Computed properties of PbHg4SeTe4 (Imm2)

PbHg4SeTe4 was modelled from CdZn4SeTe4 (Imm2; itself a constructed crystal) by replacing Zn by Hg, then replacing Cd by Pb.

Our DFT code relaxed the cell in r2SCAN, with our DFT code's soft PAW datasets, plane waves to 500 eV, Gaussian smearing of 0.02 eV. A copy was also relaxed with the hybrid HSE06 (our DFT code), PBEsol (our DFT code) and the hybrid HISS+SOC (our DFT code).

Computing times, on virtual CPUs of a shared AMD EPYC server
Method | k-points | One run
r2SCAN (our DFT code) | 6×6×6 | 1.9 min on 2 CPUs
r2SCAN (VASP) | 6×6×6 | not given
PBEsol (our DFT code) | 6×6×6 | 2.2 min on 1 CPU
r2SCAN+rVV10 (our DFT code) | 6×6×6 | 92 s on 2 CPUs
r2SCAN-L (VASP) | 6×6×6 | not given
HSE06 (our DFT code) | 4×4×4 | 96 s on 6 CPUs
HISS+SOC (our DFT code) | 4×4×4 | 6.3 min on 16 CPUs
One run is the wall time to compute the 10-atom cell from scratch, at fixed geometry with those k-points, plus any analysis of its bands, orbitals and charges, which differs between methods. Semilocal runs correct the energies, forces and stresses of HSE06 (our DFT code) and HISS+SOC (our DFT code) for a coarse k-mesh, and a single run's time leaves them out.

HISS is a doubly range-separated hybrid on PBE, with exact exchange only at middle range. The HSE06 k-mesh is coarse, which can put its gap about 0.1 eV off.

data_PbHg4SeTe4
_symmetry_space_group_name_H-M 'Imm2'
_symmetry_Int_Tables_number 44
_cell_length_a 4.687
_cell_length_b 23.377
_cell_length_c 6.654
_cell_angle_alpha 90
_cell_angle_beta 90
_cell_angle_gamma 90
loop_
_atom_site_label
_atom_site_fract_x
_atom_site_fract_y
_atom_site_fract_z
Hg1 0 0.2041 0.0407
Hg2 0 0.3971 0.0281
Se1 0 0.5 0.2231
Pb1 0 0 0.984
Te1 0 0.1047 0.2878
Te2 0 0.3018 0.2934

At 0 K, PBEsol finds a vibration that is very soft or unstable.

Band gap (eV): r2SCAN gives 0.70, HSE06 gives 1.00, PBEsol gives 0.50, HISS+SOC gives 1.14
Formation energy (eV/atom): r2SCAN gives −0.221, HSE06 gives −0.278, PBEsol gives −0.145
Volume per atom (Å³): r2SCAN gives 36.45, HSE06 gives 36.38, PBEsol gives 35.41, HISS+SOC gives 35.34
Harmonic-mean electron mass (m_e): r2SCAN gives 0.296, HSE06 gives 0.284, PBEsol gives 0.261, HISS+SOC gives 0.263
Harmonic-mean hole mass (m_e): r2SCAN gives 2.31, HSE06 gives 2.07, PBEsol gives 2.18
Highest TO phonon at Γ (cm⁻¹): PBEsol gives 148

In r2SCAN the gap is indirect; the valence edge is mainly Te p and Se p.